Relaxed point defects in BaNb4O11 (P6322)

Each is one defect in a periodic cell, named by the atoms that it adds and removes. Nearby atoms may have rearranged, and its site needn't be the most stable one. Unless it was free, the lattice is the bulk crystal's, which may come from another functional.

One O vacancy (Ba6Nb24O65, charge +2), loosely relaxed in r2SCAN:
95
Lattice="9.5031 5.4866 0 0 10.9732 0 0 0 12.4578" pbc="T T T"
Nb 1.305 1.968 0.011
Nb 4.181 3.672 0.03
Nb 7.133 5.334 0.028
O 4.625 5.524 0.004
Nb 7.378 9.046 0.016
O 5.704 11.911 0.033
Nb 7.388 12.695 0.011
O 8.896 15.657 0.034
O 2.143 4.01 0.073
O 8.187 10.806 0.08
O 8.984 7.918 0.374
O 3.102 9.127 0.419
O 6.327 14.549 0.352
O 7.906 12.933 1.849
O 1.673 2 1.902
O 4.125 3.127 1.855
O 0.65 5.81 1.852
O 7.043 5.934 1.864
O 4.711 7.436 1.898
O 0.892 8.584 1.85
O 3.822 11.332 1.896
O 7.096 8.764 1.955
Ba 6.366 3.679 3.093
Nb 6.293 7.36 3.131
Ba 3.14 9.125 3.132
Ba 9.497 9.068 3.065
Nb 3.217 12.752 3.172
Nb 9.476 12.787 3.16
O 2.267 3.091 4.304
O 5.641 5.884 4.294
O 1.58 7.409 4.302
O 7.886 7.45 4.294
O 5.391 8.632 4.343
O 2.505 11.338 4.336
O 8.824 11.33 4.271
O 4.798 12.933 4.28
O 8.603 14.083 4.273
O 0.001 3.621 5.749
O 6.333 14.626 5.739
O 3.168 9.123 5.853
O 0.764 1.429 6.236
Nb 2.022 3.41 6.233
O 3.995 3.977 6.245
O 1.473 5.408 6.217
Nb 5.477 5.452 6.224
O 7.803 5.502 6.24
O 3.846 6.581 6.215
Nb 2.129 7.34 6.215
Nb 8.272 7.484 6.226
Nb 5.271 9.172 6.229
O 7.231 9.545 6.233
O 0.632 9.716 6.181
Nb 2.082 10.927 6.234
O 5.017 11.03 6.2
Nb 8.734 10.97 6.24
O 7.236 12.455 6.235
Nb 5.205 12.995 6.242
Nb 8.301 14.42 6.261
O 0.07 7.332 6.644
O 6.239 7.336 6.646
O 3.183 12.696 6.639
O 1.562 3.474 8.144
O 5.653 5.05 8.145
O 2.267 7.803 8.131
O 8.562 7.852 8.144
O 4.753 9.047 8.134
O 2.433 10.554 8.129
O 8.857 10.577 8.149
O 5.449 13.298 8.156
O 7.915 14.496 8.156
Ba 6.319 7.293 9.314
Nb 3.166 9.12 9.296
Ba 3.177 12.778 9.311
Ba 9.488 12.807 9.323
Nb 9.485 9.114 9.363
Nb 6.315 14.612 9.379
O 7.03 5.08 10.534
O 4.075 7.821 10.52
O 3.827 10.561 10.532
O 0.904 2.325 10.567
O 4.737 3.552 10.578
O 0.632 5.086 10.599
O 1.583 9.002 10.569
O 7.886 9 10.569
O 7.216 13.278 10.597
O 3.346 12.837 12.013
O 9.433 12.951 12.039
O 6.424 7.199 12.05
Nb 0.994 5.681 12.437
O 2.419 6.844 12.375
Nb 4.374 7.537 12.435
Nb 1.083 9.099 12.45
O 5.426 9.389 12.381
Nb 3.988 10.92 12.442
O 1.742 11.059 12.396

One O vacancy (Ba6Nb24O65, charge +1, atomic moments summing to 0.9 μB), loosely relaxed in r2SCAN:
95
Lattice="9.5031 5.4866 0 0 10.9732 0 0 0 12.4578" pbc="T T T"
Nb 4.182 3.679 0.033
Nb 7.097 5.345 0.026
Nb 1.068 9.126 -0.001
Nb 7.384 9.06 0.009
O 8.19 10.847 0.043
O 5.703 11.91 0.02
Nb 7.387 12.698 0.003
O 8.871 15.665 0.042
O 2.161 4.016 0.084
O 9.054 8.08 0.407
O 3.087 9.114 0.434
O 6.321 14.545 0.363
O 1.676 1.948 1.922
O 4.124 3.129 1.864
O 0.648 5.809 1.858
O 7.047 5.939 1.868
O 4.7 7.421 1.912
O 0.879 8.594 1.86
O 3.86 11.32 1.911
O 7.904 12.924 1.858
O 7.082 8.765 1.963
Ba 0.006 3.572 3.037
Ba 6.365 3.679 3.093
Nb 6.289 7.372 3.129
Ba 3.13 9.115 3.131
Nb 3.211 12.741 3.15
Nb 9.476 12.78 3.139
O 2.271 3.092 4.304
O 5.653 5.878 4.294
O 1.578 7.404 4.305
O 7.888 7.458 4.291
O 5.377 8.621 4.349
O 2.516 11.334 4.338
O 8.829 11.318 4.273
O 4.8 12.932 4.289
O 8.598 14.07 4.28
O 9.495 9.109 5.745
O 6.34 14.624 5.742
O 3.155 9.116 5.849
O 0.777 1.437 6.23
Nb 2.013 3.402 6.224
O 3.997 3.972 6.244
O 1.488 5.399 6.221
Nb 5.475 5.449 6.221
O 7.819 5.502 6.228
O 3.859 6.59 6.209
Nb 2.121 7.32 6.212
Nb 8.284 7.476 6.218
Nb 5.26 9.163 6.245
O 7.212 9.561 6.234
O 0.635 9.732 6.188
Nb 2.113 10.921 6.241
O 4.971 11.024 6.214
Nb 8.706 10.975 6.227
O 7.217 12.427 6.233
Nb 5.202 12.994 6.235
Nb 8.314 14.435 6.256
O 0.061 7.33 6.641
O 6.252 7.331 6.645
O 3.178 12.701 6.646
O 1.564 3.468 8.147
O 5.66 5.058 8.139
O 2.261 7.794 8.124
O 8.559 7.849 8.138
O 4.747 9.027 8.127
O 2.446 10.549 8.131
O 8.864 10.571 8.144
O 7.91 14.489 8.146
O 5.443 13.303 8.155
Ba 6.317 7.292 9.332
Nb 3.148 9.099 9.322
Ba 3.178 12.776 9.326
Ba 9.484 12.804 9.328
Nb 6.308 3.643 9.382
Nb 9.486 9.11 9.356
O 7.033 5.082 10.526
O 4.067 7.809 10.516
O 3.831 10.552 10.529
O 0.888 2.292 10.551
O 4.729 3.563 10.571
O 0.651 5.078 10.588
O 1.573 9.014 10.559
O 7.887 9.007 10.556
O 7.215 13.281 10.587
O 6.445 7.221 12.046
O 3.352 12.84 12.021
O 9.447 12.962 12.031
Nb 1.316 1.986 12.447
Nb 0.975 5.678 12.427
O 2.431 6.814 12.383
Nb 4.377 7.536 12.446
O 5.398 9.393 12.405
Nb 3.984 10.909 12.443
O 1.735 11.054 12.415
O 4.7 5.539 12.456

One Ba vacancy (Ba5Nb24O66, charge -2), loosely relaxed in r2SCAN:
95
Lattice="9.5031 5.4866 0 0 10.9732 0 0 0 12.4578" pbc="T T T"
Nb 1.036 5.414 0.01
O 4.884 5.513 0.001
O 2.404 6.952 0.024
Nb 7.448 9.178 0.003
O 5.471 9.6 0.017
O 1.616 10.896 0.016
O 5.466 12.43 0.012
O 8.653 14.94 0.007
Nb 4.389 7.516 0.06
Nb 1.155 8.883 0.064
Nb 3.984 11.039 0.071
O 0.013 3.65 0.287
O 6.323 3.655 0.49
O 3.175 9.157 0.465
O 1.458 2 1.887
O 4.016 3.146 1.924
O 0.697 5.759 1.896
O 7.043 5.907 1.927
O 4.828 7.506 1.919
O 0.911 8.528 1.923
O 7.344 8.687 1.883
O 3.752 11.409 1.923
O 7.934 12.881 1.927
Nb 2.929 1.963 3.111
Nb 6.544 7.435 3.103
Ba 3.172 9.152 3.117
Nb 9.499 12.552 3.117
Ba 6.34 14.619 3.113
O 2.169 3.222 4.335
O 5.743 5.909 4.3
O 1.565 7.411 4.298
O 8.024 7.496 4.326
O 5.474 8.628 4.293
O 8.823 11.234 4.34
O 2.448 11.409 4.3
O 4.666 12.987 4.3
O 8.577 14 4.311
O 3.156 9.151 5.741
O 6.342 14.604 5.77
O 0.024 3.661 5.929
Nb 2.077 3.703 6.227
O 4.042 4.132 6.199
O 7.871 5.426 6.194
Nb 5.554 5.516 6.157
O 4.057 6.978 6.214
Nb 8.491 7.404 6.21
Nb 2.014 7.527 6.234
Nb 5.146 8.927 6.233
O 0.827 9.505 6.214
Nb 8.433 10.912 6.221
Nb 2.325 10.966 6.234
O 4.636 10.982 6.208
O 7.048 12.328 6.202
Nb 5.111 12.956 6.152
Nb 8.387 14.431 6.162
O 0.711 1.143 6.264
O 1.82 5.566 6.267
O 7.003 9.661 6.257
O 3.092 1.881 6.637
O 6.417 7.322 6.648
O 9.491 12.718 6.63
O 1.602 3.566 8.149
O 5.697 5.108 8.137
O 2.259 7.863 8.131
O 4.749 9.012 8.137
O 2.503 10.584 8.134
O 8.798 10.576 8.142
O 5.378 13.34 8.126
O 7.915 14.435 8.119
O 8.612 7.823 8.151
Ba 3.144 1.841 9.34
Ba 6.348 7.32 9.342
Nb 9.501 9.144 9.341
Ba 9.501 12.787 9.332
Nb 6.329 14.612 9.255
Nb 3.175 9.154 9.419
O 0.877 2.316 10.533
O 4.761 3.51 10.547
O 0.705 5.088 10.534
O 7.002 5.076 10.545
O 1.586 8.967 10.544
O 7.908 9.045 10.535
O 7.239 13.32 10.543
O 4.117 7.864 10.551
O 3.802 10.614 10.556
O 3.077 1.879 12.047
O 0.017 7.222 12.038
O 6.411 7.367 12.041
Nb 4.345 3.479 12.448
O 2.561 4.321 12.418
Nb 7.149 5.46 12.444
O 8.752 6.619 12.414
O 7.722 11.04 12.426
Nb 7.498 13.019 12.447
Nb 0.989 1.832 12.456

One Nb vacancy (Ba6Nb23O66, charge -5), loosely relaxed in r2SCAN:
95
Lattice="9.5031 5.4866 0 0 10.9732 0 0 0 12.4578" pbc="T T T"
Nb 1.072 9.176 0.049
O 2.443 6.624 0.076
Nb 4.18 7.303 0.05
O 5.724 9.806 0.083
Nb 4.25 10.944 0.054
O 1.334 11.023 0.08
O 3.173 9.147 0.356
O 6.333 3.664 0.457
O 9.502 9.144 0.453
O 4.116 3.087 1.916
O 6.948 5.861 1.917
O 4.686 7.42 1.89
O 0.915 8.687 1.888
O 3.903 11.325 1.892
O 7.937 13.001 1.915
O 1.557 1.884 1.99
O 0.751 5.894 1.99
O 7.188 8.677 1.988
Nb 3.065 1.888 3.113
Ba 6.331 3.658 3.141
Nb -0.001 7.2 3.115
Nb 6.433 7.372 3.112
Ba 3.166 9.145 3.086
Ba 9.5 9.146 3.114
O 2.313 3.194 4.237
O 7.94 7.376 4.236
O 8.747 11.383 4.238
O 5.606 5.835 4.339
O 1.564 7.512 4.31
O 5.381 8.574 4.31
O 2.551 11.349 4.311
O 4.812 12.904 4.336
O 8.59 14.18 4.335
O 3.162 9.141 5.77
O 9.502 9.146 5.774
O 6.339 14.626 5.871
O 3.793 4.3 6.147
O 8.164 5.546 6.149
O 7.038 12.087 6.142
O 0.942 1.476 6.233
Nb 5.258 5.456 6.177
O 1.425 5.569 6.234
Nb 1.92 7.54 6.245
Nb 5.175 8.868 6.242
O 7.137 9.421 6.232
Nb 2.404 11.023 6.246
Nb 5.317 12.798 6.173
Nb 8.438 14.676 6.175
O 3.92 6.96 6.257
O 0.901 9.596 6.255
O 4.678 10.882 6.255
Nb 1.958 3.49 6.366
Nb 8.379 7.539 6.366
Nb 8.666 10.922 6.367
O 9.412 12.876 6.647
O 6.316 7.202 6.652
O 3.274 12.839 6.652
O 1.793 3.666 8.12
O 5.614 5.09 8.138
O 8.612 7.606 8.12
O 8.597 10.696 8.122
O 5.457 13.286 8.138
O 7.943 14.545 8.137
O 2.218 7.881 8.15
O 4.741 8.956 8.155
O 2.547 10.6 8.156
Ba 3.103 1.867 9.345
Ba 0.004 7.242 9.343
Ba 6.401 7.35 9.345
Nb 6.338 14.627 9.261
Nb 3.173 9.146 9.424
O 4.764 3.469 10.53
O 6.952 5.112 10.534
O 4.049 7.798 10.547
O 1.568 9.053 10.546
O 3.895 10.577 10.547
O 7.285 13.365 10.528
O 0.889 2.098 10.564
O 0.885 5.198 10.564
O 7.711 9.151 10.562
O 0.086 7.389 12.031
O 6.226 7.358 12.038
O 3.19 12.691 12.035
Nb 1.124 2.044 12.318
Nb 0.828 5.435 12.317
Nb 7.547 8.98 12.316
Nb 4.326 3.382 12.438
O 4.808 5.398 12.43
Nb 7.102 5.541 12.439
O 5.589 12.453 12.43
Nb 7.578 13.031 12.441
O 8.601 15.07 12.426
O 2.362 3.935 12.451
O 8.561 6.954 12.451
O 8.081 11.054 12.453

One interstitial O atom (Ba6Nb24O67, charge -2), loosely relaxed in r2SCAN:
97
Lattice="9.5031 5.4866 0 0 10.9732 0 0 0 12.4578" pbc="T T T"
Nb 4.287 3.573 0.028
O 2.424 4.247 0.025
Nb 0.931 5.468 0.034
Nb 4.271 7.42 0.035
O 5.55 9.605 0.011
O 7.934 10.974 0.011
O 5.516 12.384 0.004
Nb 1.025 1.683 0.098
O 4.583 5.508 0.068
Nb 7.547 5.5 0.107
O 2.358 6.877 0.056
Nb 1.029 9.142 0.081
O 0.041 3.645 0.461
O 6.301 3.726 0.45
O 3.167 9.131 0.477
O 0.026 10.939 0.722
O 1.566 1.891 1.906
O 7.089 5.891 1.911
O 0.872 8.637 1.903
O 7.253 8.618 1.92
O 3.852 11.36 1.924
O 7.904 12.946 1.918
O 4.042 3.15 1.964
O 0.681 5.883 1.966
O 4.751 7.43 1.976
Ba 0.026 3.644 3.11
Ba 6.324 3.675 3.109
Nb 6.323 7.378 3.141
Ba 3.159 9.131 3.122
Nb 9.443 12.75 3.152
Nb 3.232 12.78 3.151
O 2.24 3.083 4.333
O 5.717 5.879 4.328
O 1.545 7.49 4.326
O 7.927 7.49 4.342
O 5.425 8.633 4.331
O 2.518 11.334 4.345
O 8.811 11.342 4.325
O 4.765 12.927 4.325
O 8.55 14.094 4.34
O 0.01 3.654 5.819
O 6.326 3.656 5.813
O 3.163 9.137 5.821
O 0.764 1.322 6.25
Nb 2.056 3.536 6.248
O 3.951 4.131 6.229
O 1.608 5.484 6.225
Nb 5.438 5.495 6.247
O 7.926 5.49 6.243
O 3.94 6.812 6.214
Nb 2.038 7.44 6.246
O 0.769 9.619 6.246
Nb 8.372 7.451 6.258
Nb 5.199 9.043 6.286
O 7.125 9.608 6.257
Nb 2.244 10.97 6.26
O 4.788 10.971 6.262
Nb 8.599 10.951 6.302
O 7.109 12.305 6.264
Nb 5.229 12.939 6.301
Nb 8.372 14.516 6.255
O 6.334 7.317 6.67
O 3.17 12.79 6.667
O 9.5 12.797 6.66
O 1.582 3.489 8.141
O 5.689 5.105 8.145
O 2.239 7.853 8.135
O 4.742 8.946 8.139
O 8.876 10.589 8.142
O 5.388 13.363 8.143
O 7.905 14.479 8.148
O 8.582 7.857 8.154
O 2.514 10.578 8.156
Nb 0.036 3.613 9.446
Nb 6.359 3.701 9.447
Ba 6.345 7.314 9.4
Nb 3.149 9.135 9.431
Ba 3.168 12.797 9.393
Ba 9.486 12.803 9.376
O 4.727 3.587 10.538
O 0.719 5.086 10.531
O 4.053 7.795 10.545
O 7.859 9.143 10.475
O 4.011 10.561 10.466
O 7.142 13.198 10.467
O 0.884 2.302 10.563
O 7.081 5.087 10.568
O 1.581 9.016 10.554
O 0.042 7.277 12.034
O 3.135 1.913 12.074
O 8.528 7.204 12.138
O 6.282 7.255 12.079
O 1.998 10.941 12.109
O 8.504 14.719 12.16
Nb 7.472 9.016 12.428
Nb 4.074 10.978 12.434
Nb 7.455 12.937 12.432

One interstitial O atom (Ba6Nb24O67, charge -1, atomic moments summing to 0.9 μB), loosely relaxed in r2SCAN:
97
Lattice="9.5031 5.4866 0 0 10.9732 0 0 0 12.4578" pbc="T T T"
Nb 4.335 3.486 0.026
O 2.555 4.389 0.034
Nb 0.902 5.518 0.036
O 2.322 6.959 0.035
Nb 4.257 7.487 0.022
O 5.502 12.409 0.001
Nb 0.987 1.666 0.104
O 4.444 5.481 0.071
Nb 7.555 5.498 0.111
Nb 1.04 9.124 0.067
O 7.95 10.949 0.054
O 0.207 3.653 0.42
O 6.293 3.757 0.44
O 3.19 9.152 0.482
O 0.02 10.933 0.689
O 1.57 1.862 1.906
O 7.088 5.877 1.915
O 0.874 8.635 1.888
O 7.277 8.616 1.898
O 3.87 11.357 1.913
O 7.898 12.955 1.905
O 4.054 3.127 1.959
O 0.67 5.896 1.951
O 4.766 7.445 1.954
Ba 0.04 3.647 3.102
Ba 6.319 3.671 3.124
Ba 3.163 9.128 3.128
Nb 6.321 7.362 3.151
Nb 3.224 12.781 3.163
Nb 9.446 12.764 3.175
O 2.246 3.083 4.33
O 5.71 5.885 4.324
O 1.545 7.487 4.321
O 7.929 7.493 4.331
O 5.427 8.629 4.327
O 2.518 11.328 4.343
O 8.814 11.345 4.318
O 4.761 12.922 4.33
O 8.551 14.102 4.333
O 0.012 3.651 5.812
O 6.326 3.656 5.814
O 3.163 9.139 5.822
O 0.764 1.33 6.247
O 3.944 4.136 6.233
O 1.592 5.481 6.228
O 7.925 5.493 6.24
O 3.932 6.805 6.216
O 0.767 9.622 6.244
Nb 2.052 3.531 6.255
Nb 5.432 5.488 6.257
Nb 2.043 7.441 6.251
Nb 8.361 7.458 6.254
Nb 5.203 9.045 6.282
O 7.136 9.596 6.252
Nb 8.613 10.947 6.305
Nb 2.234 10.978 6.252
O 4.801 10.968 6.262
O 7.12 12.302 6.26
Nb 5.241 12.927 6.302
Nb 8.373 14.52 6.257
O 0 7.311 6.658
O 6.327 7.313 6.671
O 3.174 12.789 6.667
O 1.573 3.486 8.147
O 5.693 5.097 8.148
O 2.24 7.859 8.135
O 4.74 8.953 8.139
O 8.87 10.574 8.147
O 5.4 13.36 8.144
O 7.918 14.475 8.148
O 8.574 7.855 8.153
O 2.509 10.588 8.156
Ba 3.168 1.837 9.381
Nb 0.027 3.594 9.45
Nb 6.379 3.692 9.44
Ba 6.334 7.307 9.399
Nb 3.147 9.16 9.409
Ba 9.495 12.787 9.361
O 4.749 3.573 10.542
O 0.72 5.067 10.544
O 4.051 7.82 10.544
O 7.857 9.116 10.5
O 3.998 10.579 10.477
O 7.151 13.187 10.479
O 0.857 2.256 10.565
O 7.115 5.072 10.564
O 1.578 9.021 10.553
O 0.015 7.261 12.018
O 3.101 1.945 12.08
O 6.21 7.122 12.086
O 2.011 10.938 12.144
O 8.483 7.254 12.23
O 8.508 14.702 12.178
Nb 7.442 9.049 12.446
O 5.544 9.559 12.423
Nb 4.052 10.996 12.439
Nb 7.457 12.948 12.443

One interstitial Ba atom (Ba7Nb24O66, charge +2), loosely relaxed in r2SCAN:
97
Lattice="9.5031 5.4866 0 0 10.9732 0 0 0 12.4578" pbc="T T T"
Nb 4.077 10.967 0.001
O 5.536 12.318 0
O 8.745 6.849 0.054
O 1.569 10.96 0.056
O 8.747 15.165 0.06
O 0.005 3.692 0.416
O 6.307 3.653 0.409
O 3.193 9.114 0.416
O 1.506 1.947 1.945
O 4.024 3.104 1.883
O 7.067 5.815 1.943
O 0.679 5.935 1.888
O 4.798 7.41 1.882
O 7.278 8.581 1.898
O 0.936 8.693 1.945
O 3.796 11.346 1.901
O 7.932 12.99 1.894
Ba 0.006 10.975 3.011
Nb 3.162 1.839 3.103
Nb 0.009 7.313 3.1
Nb 6.322 7.304 3.103
Ba 3.29 9.084 3.104
Ba 9.495 9.266 3.102
Ba 6.227 14.553 3.101
O 8.005 7.393 4.246
O 2.408 11.31 4.249
O 8.593 14.209 4.25
O 2.219 3.108 4.309
O 5.701 5.849 4.304
O 1.581 7.496 4.307
O 5.482 8.588 4.316
O 8.824 11.425 4.317
O 4.697 12.901 4.313
O 3.197 9.136 5.784
O 9.485 9.176 5.786
O 6.321 14.594 5.783
O 0.743 1.329 6.172
Nb 2.043 3.557 6.215
O 3.955 4.108 6.212
O 1.619 5.496 6.207
Nb 5.434 5.475 6.219
O 7.935 5.467 6.18
O 3.959 6.815 6.213
Nb 2.059 7.435 6.213
Nb 8.392 7.473 6.218
Nb 5.236 9.019 6.237
O 0.788 9.641 6.176
O 7.12 9.613 6.221
Nb 2.275 10.948 6.224
O 4.759 10.968 6.218
Nb 8.575 11.006 6.239
O 7.094 12.302 6.22
Nb 5.179 12.917 6.236
Nb 8.358 14.517 6.222
O 3.137 1.813 6.631
O 0.005 7.336 6.628
O 6.359 7.297 6.63
O 1.561 3.505 8.115
O 5.688 5.079 8.123
O 2.256 7.868 8.117
O 8.587 7.857 8.117
O 4.775 8.995 8.134
O 2.514 10.575 8.116
O 8.83 10.606 8.135
O 5.401 13.313 8.135
O 7.904 14.473 8.115
Ba 3.134 1.819 9.327
Ba 0.002 7.346 9.325
Ba 6.356 7.295 9.327
Nb 3.197 9.141 9.325
Nb 9.487 9.161 9.322
Nb 6.328 14.602 9.326
O 0.903 2.369 10.538
O 4.742 3.495 10.524
O 0.656 5.118 10.527
O 7.003 5.078 10.539
O 4.1 7.834 10.525
O 1.599 9.01 10.533
O 7.934 8.984 10.542
O 3.814 10.577 10.545
O 7.258 13.344 10.55
O 3.147 1.817 12.02
O 6.359 7.287 12.026
O 9.502 12.838 12.03
Nb 1.117 1.996 12.424
Nb 4.274 3.521 12.415
O 2.372 4.13 12.433
Nb 7.247 5.446 12.425
Nb 0.905 5.507 12.417
O 4.705 5.473 12.427
O 2.379 6.85 12.428
Nb 4.306 7.406 12.415
Nb 1.18 9.01 12.42
O 5.573 9.622 12.448
Nb 7.455 9.007 12.453
O 7.904 10.979 12.454
Nb 7.447 12.896 12.454

One interstitial Ba atom (Ba7Nb24O66, charge +1, atomic moments summing to 0.9 μB), loosely relaxed in r2SCAN:
97
Lattice="9.5031 5.4866 0 0 10.9732 0 0 0 12.4578" pbc="T T T"
O 8.743 6.855 0.049
O 7.899 10.982 0.003
O 5.539 12.314 0.001
O 1.577 10.965 0.05
O 8.754 15.169 0.059
O 0.002 3.694 0.418
O 6.31 3.658 0.409
O 3.193 9.118 0.417
O 4.031 3.1 1.878
O 7.07 5.812 1.949
O 0.672 5.929 1.893
O 4.794 7.405 1.884
O 7.275 8.587 1.903
O 0.933 8.691 1.947
O 3.803 11.342 1.905
O 7.929 12.992 1.894
O 1.507 1.944 1.953
Ba 0.001 10.972 3.017
Nb 3.158 1.83 3.101
Nb 0.006 7.315 3.104
Nb 6.329 7.304 3.1
Ba 3.287 9.079 3.101
Ba 9.495 9.263 3.103
Ba 6.234 14.556 3.1
O 8.003 7.39 4.239
O 2.408 11.307 4.245
O 8.591 14.209 4.245
O 2.22 3.11 4.308
O 5.701 5.843 4.304
O 1.582 7.492 4.302
O 5.471 8.577 4.316
O 8.817 11.421 4.312
O 4.7 12.898 4.318
O 3.196 9.133 5.78
O 9.49 9.176 5.786
O 6.323 14.599 5.782
O 0.749 1.327 6.174
Nb 2.046 3.558 6.215
O 3.956 4.11 6.212
O 1.623 5.497 6.198
Nb 5.437 5.479 6.216
O 7.939 5.47 6.178
O 3.958 6.81 6.208
Nb 2.06 7.438 6.215
Nb 8.393 7.475 6.222
Nb 5.239 9.027 6.236
O 0.79 9.635 6.174
O 7.117 9.616 6.202
Nb 2.283 10.955 6.222
O 4.755 10.966 6.232
Nb 8.579 11.004 6.244
O 7.092 12.299 6.221
Nb 5.186 12.921 6.238
Nb 8.367 14.523 6.223
O 3.14 1.815 6.632
O 0.005 7.335 6.628
O 6.36 7.298 6.633
O 1.566 3.513 8.114
O 5.683 5.083 8.125
O 2.254 7.851 8.115
O 8.589 7.852 8.12
O 4.77 8.977 8.13
O 2.501 10.568 8.124
O 8.819 10.602 8.131
O 5.399 13.314 8.137
O 7.903 14.473 8.115
Ba 3.13 1.816 9.326
Ba 6.356 7.298 9.328
Nb 3.19 9.144 9.322
Nb 9.492 9.148 9.326
Ba 9.502 12.825 9.323
Nb 6.331 14.608 9.328
O 0.896 2.357 10.53
O 4.737 3.491 10.524
O 0.649 5.12 10.533
O 7.003 5.076 10.539
O 4.095 7.825 10.527
O 1.599 9.003 10.532
O 7.924 8.993 10.544
O 3.827 10.575 10.539
O 7.255 13.336 10.547
O 3.154 1.821 12.019
O 6.357 7.292 12.026
O 9.498 12.84 12.026
Nb 1.131 2.011 12.426
Nb 4.278 3.534 12.417
O 2.369 4.128 12.434
Nb 0.908 5.513 12.417
O 4.694 5.477 12.422
Nb 7.265 5.463 12.429
O 2.375 6.851 12.44
Nb 4.308 7.414 12.414
Nb 1.178 9.017 12.421
Nb 7.458 9.014 12.45
O 5.571 9.622 12.452
Nb 4.073 10.968 12.456
Nb 7.443 12.903 12.454

One interstitial Nb atom (Ba6Nb25O66, charge +5), loosely relaxed in r2SCAN:
97
Lattice="9.5031 5.4866 0 0 10.9732 0 0 0 12.4578" pbc="T T T"
Nb 7.465 9.039 0.021
O 5.574 9.621 0.044
Nb 4.104 10.945 0.023
O 7.92 10.985 0.05
Nb 7.425 12.894 0.022
O 8.785 6.782 0.106
O 1.476 10.961 0.102
O 5.526 12.341 0.061
O 8.769 15.222 0.089
O 0.04 3.689 0.447
O 6.293 3.69 0.443
O 3.166 9.083 0.44
Nb 0.006 0.006 1.684
O 3.904 3.031 1.884
O 0.679 6.077 1.885
O 4.919 7.343 1.878
O 7.352 8.51 1.882
O 3.689 11.314 1.879
O 7.96 13.095 1.874
O 1.128 1.538 2.097
O 7.617 5.691 2.093
O 0.766 9.236 2.091
Ba 6.191 3.621 3.114
Ba 0.039 3.802 3.117
Ba 3.265 9.033 3.113
Nb 6.415 7.334 3.192
Nb 3.142 12.72 3.189
Nb 9.446 12.863 3.192
O 2.201 3.053 4.299
O 5.756 5.863 4.296
O 1.543 7.533 4.298
O 8.043 7.464 4.303
O 5.537 8.616 4.28
O 2.446 11.242 4.304
O 8.766 11.465 4.279
O 4.692 12.835 4.278
O 8.518 14.208 4.307
O 3.211 9.109 5.802
O 9.496 9.201 5.804
O 6.297 14.596 5.802
Nb 2.04 3.548 6.226
O 3.944 4.096 6.193
O 1.622 5.501 6.184
Nb 5.43 5.477 6.229
O 3.961 6.797 6.191
Nb 2.057 7.431 6.23
Nb 8.415 7.448 6.216
Nb 5.251 9.033 6.228
O 7.118 9.631 6.212
Nb 2.248 10.94 6.216
O 4.768 10.962 6.211
Nb 8.564 11.016 6.227
O 7.078 12.294 6.214
Nb 5.176 12.911 6.225
Nb 8.373 14.555 6.217
O 0.767 1.343 6.259
O 7.927 5.483 6.262
O 0.787 9.625 6.265
O 0 7.328 6.634
O 6.353 7.306 6.636
O 3.146 12.783 6.639
O 1.555 3.554 8.147
O 5.65 5.049 8.149
O 2.304 7.844 8.146
O 8.567 7.911 8.132
O 2.572 10.563 8.13
O 7.873 14.431 8.128
O 4.841 9.028 8.154
O 8.761 10.648 8.154
O 5.4 13.238 8.154
Ba 3.128 1.809 9.318
Ba 6.37 7.282 9.32
Ba 0.013 7.354 9.321
Nb 3.277 9.154 9.263
Nb 9.437 9.229 9.257
Nb 6.298 14.526 9.26
O 0.857 2.304 10.519
O 7.076 5.071 10.519
O 1.569 9.079 10.519
O 4.759 3.455 10.568
O 0.619 5.122 10.57
O 4.131 7.87 10.57
O 7.969 8.95 10.601
O 3.771 10.564 10.601
O 7.268 13.39 10.604
O 6.383 7.285 12.042
O 3.132 12.768 12.024
O 9.498 12.861 12.04
Nb 1.177 2.122 12.301
Nb 7.097 5.437 12.302
Nb 1.247 8.903 12.302
Nb 4.274 3.484 12.436
O 2.339 4.075 12.421
Nb 0.884 5.525 12.439
O 4.758 5.463 12.406
O 2.37 6.876 12.408
Nb 4.33 7.409 12.438
